Relaxed structures: Pm-3m KMgF3(100) on P-3m1 La2O3(0001)

5 cells of KMgF3(100) on 6 of La2O3(0001), with [010] along [11-20]; the film is strained by +3.2% and −0.7% in the plane and −0.5% along its normal. The learned potential PET-MAD placed the film on the substrate, for up to three pairs of terminations. DFT then relaxed up to 6 Å on each side of the interface, with the rest of the substrate held and the rest of the film rigid, and the same atoms of each slab alone.

The interface (75 F, 25 K, 36 La, 25 Mg and 54 O atoms), relaxed in r2SCAN+rVV10:
215
Lattice="3.9241 0 0 0 20.3902 0 0 0 50.4" pbc="T T F"
O 3.923 2.262 7.043
O 1.961 5.66 7.043
O 3.923 9.059 7.043
O 1.961 12.457 7.043
O 3.923 15.856 7.043
O 1.961 19.254 7.043
La 1.959 1.127 7.671
La 3.921 4.525 7.671
La 1.959 7.924 7.671
La 3.921 11.322 7.671
La 1.959 14.72 7.671
La 3.921 18.119 7.671
O 0.003 0.007 9.206
O 1.965 3.405 9.206
O 0.003 6.803 9.206
O 1.965 10.202 9.206
O 0.003 13.6 9.206
O 1.965 16.998 9.206
La 3.921 2.263 10.7
La 1.959 5.662 10.7
La 3.921 9.06 10.7
La 1.959 12.459 10.7
La 3.921 15.857 10.7
La 1.959 19.255 10.7
O 1.964 1.134 11.373
O 0.002 4.532 11.373
O 1.964 7.93 11.373
O 0.002 11.329 11.373
O 1.964 14.727 11.373
O 0.002 18.126 11.373
O 0 2.266 13.139
O 1.962 5.664 13.139
O 0 9.062 13.139
O 1.962 12.461 13.139
O 0 15.859 13.139
O 1.962 19.257 13.139
La 1.962 1.133 13.797
La 0 4.531 13.797
La 1.962 7.929 13.797
La 0 11.328 13.797
La 1.962 14.726 13.797
La 0 18.125 13.797
O 0 0 15.288
O 1.962 3.398 15.288
O 0 6.797 15.288
O 1.962 10.195 15.288
O 0 13.593 15.288
O 1.962 16.992 15.288
La 0 2.266 16.779
La 1.962 5.664 16.779
La 0 9.062 16.779
La 1.962 12.461 16.779
La 0 15.859 16.779
La 1.962 19.257 16.779
O 1.962 1.133 17.437
O 0 4.531 17.437
O 1.962 7.929 17.437
O 0 11.328 17.437
O 1.962 14.726 17.437
O 0 18.125 17.437
O 1.912 19.236 19.145
O 2.005 5.727 19.168
O 0.021 9.085 19.238
O 0.013 15.8 19.22
O 1.981 12.457 19.288
O 3.89 2.281 19.369
La 3.869 18.11 19.817
La 1.926 1.054 19.884
La 0.041 4.626 19.897
La 1.976 7.946 19.924
La 1.968 14.72 19.89
La 0.027 11.289 19.952
O 3.827 20.118 21.168
O 1.863 3.776 21.437
O 1.872 17.053 21.384
O 0.393 6.835 21.469
O 1.766 10.201 21.452
O 0.305 13.748 21.595
O 1.833 1.147 22.64
La 3.792 2.298 22.662
La 1.825 19.291 22.695
La 0.337 16.001 22.975
La 1.743 5.544 23.114
La 1.789 12.607 23.146
La 0.503 9.03 23.156
O 3.687 4.357 23.644
O 2.533 7.802 23.632
O 3.688 11.361 23.599
O 3.777 18.315 23.624
O 2.34 14.943 23.662
F 3.479 1.728 25.055
F 1.555 19.52 25.346
Mg 3.49 18.951 25.515
F 1.418 3.585 25.624
Mg 3.38 3.655 25.583
F 1.385 11.359 25.637
F 0.974 7.438 25.652
Mg 2.934 7.489 25.683
F 3.265 9.419 25.688
Mg 3.355 11.333 25.663
F 3.062 13.266 25.672
Mg 2.752 15.206 25.703
F 0.796 15.349 25.673
F 3.024 5.576 25.844
F 2.919 17.168 25.916
K 1.386 1.277 27.157
F 3.398 19.494 27.414
F 3.307 3.254 27.545
F 3.238 11.346 27.647
K 1.177 5.368 27.671
F 3.044 7.476 27.667
K 1.185 9.362 27.689
K 1.118 13.31 27.682
F 2.943 15.217 27.675
K 1.127 17.309 27.723
F 3.193 1.151 29.491
Mg 3.202 3.191 29.531
F 3.14 17.452 29.536
F 1.249 19.471 29.501
Mg 3.21 19.539 29.494
F 1.241 3.215 29.561
F 3.161 5.265 29.567
F 1.171 7.307 29.616
Mg 3.135 7.307 29.606
F 3.153 9.341 29.647
Mg 3.163 11.346 29.613
F 1.204 11.357 29.6
F 3.136 13.363 29.645
F 1.137 15.407 29.624
Mg 3.102 15.384 29.612
K 1.199 1.159 31.552
F 3.161 3.198 31.552
K 1.199 5.237 31.552
F 3.161 7.276 31.552
K 1.199 9.315 31.552
F 3.161 11.354 31.552
K 1.199 13.393 31.552
F 3.161 15.432 31.552
K 1.199 17.471 31.552
F 3.161 19.511 31.552
F 3.161 1.159 33.518
F 1.199 3.198 33.518
Mg 3.161 3.198 33.518
F 3.161 5.237 33.518
F 1.199 7.276 33.518
Mg 3.161 7.276 33.518
F 3.161 9.315 33.518
F 1.199 11.354 33.518
Mg 3.161 11.354 33.518
F 3.161 13.393 33.518
F 1.199 15.432 33.518
Mg 3.161 15.432 33.518
F 3.161 17.471 33.518
F 1.199 19.511 33.518
Mg 3.161 19.511 33.518
K 1.199 1.159 35.483
F 3.161 3.198 35.483
K 1.199 5.237 35.483
F 3.161 7.276 35.483
K 1.199 9.315 35.483
F 3.161 11.354 35.483
K 1.199 13.393 35.483
F 3.161 15.432 35.483
K 1.199 17.471 35.483
F 3.161 19.511 35.483
F 3.161 1.159 37.448
F 1.199 3.198 37.448
Mg 3.161 3.198 37.448
F 3.161 5.237 37.448
F 1.199 7.276 37.448
Mg 3.161 7.276 37.448
F 3.161 9.315 37.448
F 1.199 11.354 37.448
Mg 3.161 11.354 37.448
F 3.161 13.393 37.448
F 1.199 15.432 37.448
Mg 3.161 15.432 37.448
F 3.161 17.471 37.448
F 1.199 19.511 37.448
Mg 3.161 19.511 37.448
K 1.197 1.155 39.406
F 3.16 3.198 39.422
K 1.197 5.233 39.406
F 3.16 7.276 39.422
K 1.197 9.311 39.406
F 3.16 11.354 39.422
K 1.197 13.389 39.406
F 3.16 15.432 39.422
K 1.197 17.468 39.406
F 3.16 19.51 39.422
F 3.16 1.159 41.384
F 1.197 3.198 41.384
Mg 3.159 3.198 41.402
F 3.16 5.237 41.384
F 1.197 7.276 41.384
Mg 3.159 7.276 41.402
F 3.16 9.315 41.384
F 1.197 11.354 41.384
Mg 3.159 11.354 41.402
F 3.16 13.393 41.384
F 1.197 15.432 41.384
Mg 3.159 15.432 41.402
F 3.16 17.471 41.384
F 1.197 19.51 41.384
Mg 3.159 19.51 41.402
K 1.198 1.158 43.277
K 1.198 5.236 43.277
K 1.198 9.314 43.277
K 1.198 13.392 43.277
K 1.198 17.47 43.277
F 3.157 3.199 43.367
F 3.157 7.277 43.367
F 3.157 11.355 43.367
F 3.157 15.433 43.367
F 3.157 19.511 43.367

The strained slab of Pm-3m KMgF3(100) alone (75 F, 25 K and 25 Mg atoms), relaxed in r2SCAN+rVV10:
125
Lattice="3.9241 0 0 0 20.3902 0 0 0 32" pbc="T T F"
F 1.202 3.204 7.085
F 1.202 7.282 7.083
F 1.202 11.361 7.081
F 1.202 15.437 7.087
F 1.201 19.516 7.084
F 3.163 1.166 7.173
Mg 3.164 3.204 7.239
F 3.164 5.243 7.166
Mg 3.164 7.283 7.236
F 3.163 9.322 7.171
Mg 3.164 11.361 7.236
F 3.162 13.399 7.167
Mg 3.164 15.438 7.239
F 3.163 17.476 7.171
Mg 3.163 19.515 7.24
K 1.202 1.162 9.108
K 1.207 5.243 9.102
K 1.204 9.32 9.113
K 1.204 13.398 9.111
K 1.202 17.474 9.11
F 3.164 3.207 9.167
F 3.166 7.278 9.166
F 3.165 11.358 9.165
F 3.164 15.437 9.169
F 3.166 19.513 9.169
F 3.165 1.163 11.128
F 1.203 3.199 11.128
Mg 3.165 3.203 11.137
F 3.165 5.239 11.131
F 1.203 7.278 11.127
Mg 3.168 7.278 11.136
F 3.165 9.318 11.129
F 1.204 11.357 11.126
Mg 3.166 11.358 11.136
F 3.165 13.395 11.13
F 1.203 15.437 11.128
Mg 3.166 15.438 11.138
F 3.165 17.475 11.13
F 1.204 19.515 11.128
Mg 3.167 19.516 11.137
K 1.204 1.161 13.104
F 3.166 3.2 13.104
K 1.204 5.239 13.104
F 3.166 7.278 13.104
K 1.204 9.317 13.104
F 3.166 11.356 13.104
K 1.204 13.395 13.104
F 3.166 15.434 13.104
K 1.204 17.473 13.104
F 3.166 19.512 13.104
F 3.166 1.161 15.069
F 1.204 3.2 15.069
Mg 3.166 3.2 15.069
F 3.166 5.239 15.069
F 1.204 7.278 15.069
Mg 3.166 7.278 15.069
F 3.166 9.317 15.069
F 1.204 11.356 15.069
Mg 3.166 11.356 15.069
F 3.166 13.395 15.069
F 1.204 15.434 15.069
Mg 3.166 15.434 15.069
F 3.166 17.473 15.069
F 1.204 19.512 15.069
Mg 3.166 19.512 15.069
K 1.204 1.161 17.035
F 3.166 3.2 17.035
K 1.204 5.239 17.035
F 3.166 7.278 17.035
K 1.204 9.317 17.035
F 3.166 11.356 17.035
K 1.204 13.395 17.035
F 3.166 15.434 17.035
K 1.204 17.473 17.035
F 3.166 19.512 17.035
F 3.166 1.161 19
F 1.204 3.2 19
Mg 3.166 3.2 19
F 3.166 5.239 19
F 1.204 7.278 19
Mg 3.166 7.278 19
F 3.166 9.317 19
F 1.204 11.356 19
Mg 3.166 11.356 19
F 3.166 13.395 19
F 1.204 15.434 19
Mg 3.166 15.434 19
F 3.166 17.473 19
F 1.204 19.512 19
Mg 3.166 19.512 19
K 1.201 1.157 20.958
F 3.164 3.199 20.973
K 1.201 5.235 20.958
F 3.164 7.277 20.973
K 1.201 9.313 20.958
F 3.164 11.355 20.973
K 1.201 13.391 20.958
F 3.164 15.433 20.973
K 1.201 17.469 20.958
F 3.164 19.511 20.973
F 3.164 1.16 22.936
F 1.202 3.199 22.936
F 3.164 5.238 22.936
F 1.202 7.277 22.936
F 3.164 9.316 22.936
F 1.202 11.355 22.936
F 3.164 13.395 22.936
F 1.202 15.433 22.936
F 3.164 17.473 22.936
F 1.202 19.511 22.936
Mg 3.163 3.2 22.954
Mg 3.163 7.277 22.954
Mg 3.163 11.356 22.954
Mg 3.163 15.434 22.954
Mg 3.163 19.512 22.954
K 1.203 1.159 24.828
K 1.203 5.237 24.828
K 1.203 9.315 24.828
K 1.203 13.393 24.828
K 1.203 17.471 24.828
F 3.162 3.2 24.919
F 3.162 7.278 24.919
F 3.162 11.356 24.919
F 3.162 15.434 24.919
F 3.162 19.512 24.919

The interface (75 F, 25 K, 36 La, 25 Mg and 54 O atoms), relaxed in r2SCAN+rVV10:
215
Lattice="3.9241 0 0 0 20.3902 0 0 0 50.4" pbc="T T F"
O 3.923 2.262 6.877
O 1.961 5.66 6.877
O 3.923 9.059 6.877
O 1.961 12.457 6.877
O 3.923 15.856 6.877
O 1.961 19.254 6.877
La 1.959 1.127 7.505
La 3.921 4.525 7.505
La 1.959 7.924 7.505
La 3.921 11.322 7.505
La 1.959 14.72 7.505
La 3.921 18.119 7.505
O 0.003 0.007 9.04
O 1.965 3.405 9.04
O 0.003 6.803 9.04
O 1.965 10.202 9.04
O 0.003 13.6 9.04
O 1.965 16.998 9.04
La 3.921 2.263 10.534
La 1.959 5.662 10.534
La 3.921 9.06 10.534
La 1.959 12.459 10.534
La 3.921 15.857 10.534
La 1.959 19.255 10.534
O 1.964 1.134 11.207
O 0.002 4.532 11.207
O 1.964 7.93 11.207
O 0.002 11.329 11.207
O 1.964 14.727 11.207
O 0.002 18.126 11.207
O 0 2.266 12.973
O 1.962 5.664 12.973
O 0 9.062 12.973
O 1.962 12.461 12.973
O 0 15.859 12.973
O 1.962 19.257 12.973
La 1.962 1.133 13.631
La 0 4.531 13.631
La 1.962 7.929 13.631
La 0 11.328 13.631
La 1.962 14.726 13.631
La 0 18.125 13.631
O 0 0 15.122
O 1.962 3.398 15.122
O 0 6.797 15.122
O 1.962 10.195 15.122
O 0 13.593 15.122
O 1.962 16.992 15.122
La 0 2.266 16.613
La 1.962 5.664 16.613
La 0 9.062 16.613
La 1.962 12.461 16.613
La 0 15.859 16.613
La 1.962 19.257 16.613
O 1.962 1.133 17.271
O 0 4.531 17.271
O 1.962 7.929 17.271
O 0 11.328 17.271
O 1.962 14.726 17.271
O 0 18.125 17.271
O 0.015 9.054 19.037
O 3.915 15.891 19.014
O 3.91 2.255 19.084
O 1.956 5.642 19.087
O 1.971 12.468 19.062
O 1.969 19.258 19.062
La 0.005 11.327 19.643
La 1.978 7.907 19.693
La 1.958 14.796 19.686
La 0.007 18.142 19.749
La 1.944 1.113 19.772
La 3.922 4.492 19.767
O 1.956 10.177 21.102
O 0.067 13.67 21.115
O 1.805 16.939 21.214
O 1.775 3.37 21.268
O 0.101 6.888 21.258
O 0.175 20.322 21.265
La 1.939 12.454 22.427
La 0.071 9.161 22.567
La 0.153 15.723 22.77
La 0.216 2.313 22.891
La 1.738 5.839 22.874
La 1.743 19.176 22.875
O 3.88 11.415 23.113
O 2.034 8.114 23.334
O 2.132 14.572 23.294
O 2.147 1.079 23.393
O 3.732 4.625 23.365
O 3.712 17.963 23.388
F 0.856 2.634 25.667
F 1.059 6.513 25.658
K 3.006 12.837 25.741
F 0.726 15.093 25.686
F 1.153 19.113 25.671
F 1.05 10.748 25.753
K 2.847 16.984 25.849
K 2.948 0.627 25.895
K 2.993 4.626 25.92
K 2.88 8.779 25.856
F 0.96 12.882 27.641
Mg 0.905 14.93 27.645
F 0.981 0.632 27.735
Mg 0.957 2.641 27.684
F 2.916 2.638 27.708
F 0.985 4.656 27.747
Mg 0.998 6.691 27.653
F 2.961 6.707 27.679
F 0.981 8.726 27.692
Mg 0.991 10.816 27.68
F 2.955 10.815 27.74
F 2.863 14.914 27.7
F 0.948 16.984 27.711
Mg 1.003 19.001 27.672
F 2.969 18.994 27.703
F 0.986 6.72 29.649
K 2.922 12.869 29.642
F 0.935 14.903 29.645
K 2.939 0.616 29.688
F 0.962 2.65 29.664
K 2.937 4.693 29.685
K 2.945 8.768 29.657
F 0.983 10.818 29.656
K 2.924 16.935 29.665
F 0.99 18.987 29.658
F 0.972 0.62 31.629
Mg 0.972 2.659 31.629
F 2.934 2.659 31.629
F 0.972 4.698 31.629
Mg 0.972 6.737 31.629
F 2.934 6.737 31.629
F 0.972 8.776 31.629
Mg 0.972 10.815 31.629
F 2.934 10.815 31.629
F 0.972 12.854 31.629
Mg 0.972 14.893 31.629
F 2.934 14.893 31.629
F 0.972 16.932 31.629
Mg 0.972 18.971 31.629
F 2.934 18.971 31.629
K 2.934 0.62 33.594
F 0.972 2.659 33.594
K 2.934 4.698 33.594
F 0.972 6.737 33.594
K 2.934 8.776 33.594
F 0.972 10.815 33.594
K 2.934 12.854 33.594
F 0.972 14.893 33.594
K 2.934 16.932 33.594
F 0.972 18.971 33.594
F 0.972 0.62 35.56
Mg 0.972 2.659 35.56
F 2.934 2.659 35.56
F 0.972 4.698 35.56
Mg 0.972 6.737 35.56
F 2.934 6.737 35.56
F 0.972 8.776 35.56
Mg 0.972 10.815 35.56
F 2.934 10.815 35.56
F 0.972 12.854 35.56
Mg 0.972 14.893 35.56
F 2.934 14.893 35.56
F 0.972 16.932 35.56
Mg 0.972 18.971 35.56
F 2.934 18.971 35.56
K 2.934 0.62 37.525
F 0.972 2.659 37.525
K 2.934 4.698 37.525
F 0.972 6.737 37.525
K 2.934 8.776 37.525
F 0.972 10.815 37.525
K 2.934 12.854 37.525
F 0.972 14.893 37.525
K 2.934 16.932 37.525
F 0.972 18.971 37.525
F 0.969 0.621 39.498
Mg 0.971 2.661 39.492
F 2.932 2.659 39.502
F 0.969 4.699 39.498
Mg 0.971 6.739 39.492
F 2.932 6.737 39.502
F 0.969 8.777 39.498
Mg 0.971 10.817 39.492
F 2.932 10.815 39.502
F 0.969 12.855 39.498
Mg 0.971 14.895 39.492
F 2.932 14.893 39.502
F 0.969 16.933 39.498
Mg 0.971 18.973 39.492
F 2.932 18.971 39.502
K 2.93 0.618 41.514
F 0.97 2.659 41.461
K 2.93 4.696 41.514
F 0.97 6.737 41.461
K 2.93 8.774 41.514
F 0.97 10.815 41.461
K 2.93 12.852 41.514
F 0.97 14.893 41.461
K 2.93 16.93 41.514
F 0.97 18.971 41.461
F 0.963 0.618 43.448
Mg 0.968 2.659 43.389
F 0.963 4.696 43.448
Mg 0.968 6.737 43.389
F 0.963 8.774 43.448
Mg 0.968 10.815 43.389
F 0.963 12.852 43.448
Mg 0.968 14.893 43.389
F 0.963 16.93 43.448
Mg 0.968 18.971 43.389
F 2.931 2.66 43.548
F 2.931 6.738 43.548
F 2.931 10.816 43.548
F 2.931 14.894 43.548
F 2.931 18.972 43.548

The strained slab of Pm-3m KMgF3(100) alone (75 F, 25 K and 25 Mg atoms), relaxed in r2SCAN+rVV10:
125
Lattice="3.9241 0 0 0 20.3902 0 0 0 32" pbc="T T F"
F 0.973 2.661 7.083
F 0.973 6.739 7.083
F 0.973 10.817 7.083
F 0.973 14.895 7.083
F 0.973 18.973 7.083
K 2.936 0.621 7.172
K 2.936 4.699 7.172
K 2.936 8.777 7.172
K 2.936 12.855 7.172
K 2.936 16.933 7.172
Mg 0.973 2.661 9.041
Mg 0.973 6.739 9.041
Mg 0.973 10.817 9.041
Mg 0.973 14.895 9.041
Mg 0.973 18.973 9.041
F 0.973 0.622 9.065
F 2.935 2.66 9.069
F 0.973 4.699 9.065
F 2.935 6.738 9.069
F 0.973 8.778 9.065
F 2.935 10.816 9.069
F 0.973 12.856 9.065
F 2.935 14.894 9.069
F 0.973 16.934 9.065
F 2.935 18.972 9.069
K 2.936 0.621 11.041
F 0.974 2.661 11.027
K 2.936 4.699 11.041
F 0.974 6.739 11.027
K 2.936 8.777 11.041
F 0.974 10.817 11.027
K 2.936 12.855 11.041
F 0.974 14.895 11.027
K 2.936 16.933 11.041
F 0.974 18.973 11.027
F 0.975 0.622 13.001
Mg 0.975 2.661 13.001
F 2.937 2.661 13.001
F 0.975 4.7 13.001
Mg 0.975 6.739 13.001
F 2.937 6.739 13.001
F 0.975 8.778 13.001
Mg 0.975 10.817 13.001
F 2.937 10.817 13.001
F 0.975 12.856 13.001
Mg 0.975 14.895 13.001
F 2.937 14.895 13.001
F 0.975 16.934 13.001
Mg 0.975 18.973 13.001
F 2.937 18.973 13.001
K 2.937 0.622 14.966
F 0.975 2.661 14.966
K 2.937 4.7 14.966
F 0.975 6.739 14.966
K 2.937 8.778 14.966
F 0.975 10.817 14.966
K 2.937 12.856 14.966
F 0.975 14.895 14.966
K 2.937 16.934 14.966
F 0.975 18.973 14.966
F 0.975 0.622 16.931
Mg 0.975 2.661 16.931
F 2.937 2.661 16.931
F 0.975 4.7 16.931
Mg 0.975 6.739 16.931
F 2.937 6.739 16.931
F 0.975 8.778 16.931
Mg 0.975 10.817 16.931
F 2.937 10.817 16.931
F 0.975 12.856 16.931
Mg 0.975 14.895 16.931
F 2.937 14.895 16.931
F 0.975 16.934 16.931
Mg 0.975 18.973 16.931
F 2.937 18.973 16.931
K 2.937 0.622 18.897
F 0.975 2.661 18.897
K 2.937 4.7 18.897
F 0.975 6.739 18.897
K 2.937 8.778 18.897
F 0.975 10.817 18.897
K 2.937 12.856 18.897
F 0.975 14.895 18.897
K 2.937 16.934 18.897
F 0.975 18.973 18.897
F 0.972 0.622 20.87
Mg 0.974 2.663 20.863
F 2.935 2.661 20.874
F 0.972 4.7 20.87
Mg 0.974 6.74 20.863
F 2.935 6.739 20.874
F 0.972 8.778 20.87
Mg 0.974 10.819 20.863
F 2.935 10.817 20.874
F 0.972 12.856 20.87
Mg 0.974 14.897 20.863
F 2.935 14.895 20.874
F 0.972 16.934 20.87
Mg 0.974 18.975 20.863
F 2.935 18.973 20.874
F 0.973 2.661 22.832
F 0.973 6.739 22.832
F 0.973 10.817 22.832
F 0.973 14.895 22.832
F 0.973 18.973 22.832
K 2.933 0.62 22.885
K 2.933 4.698 22.885
K 2.933 8.776 22.885
K 2.933 12.854 22.885
K 2.933 16.932 22.885
F 0.966 0.62 24.82
Mg 0.971 2.66 24.761
F 0.966 4.698 24.82
Mg 0.971 6.738 24.761
F 0.966 8.776 24.82
Mg 0.971 10.816 24.761
F 0.966 12.854 24.82
Mg 0.971 14.895 24.761
F 0.966 16.932 24.82
Mg 0.971 18.973 24.761
F 2.934 2.662 24.919
F 2.934 6.74 24.919
F 2.934 10.818 24.919
F 2.934 14.896 24.919
F 2.934 18.974 24.919
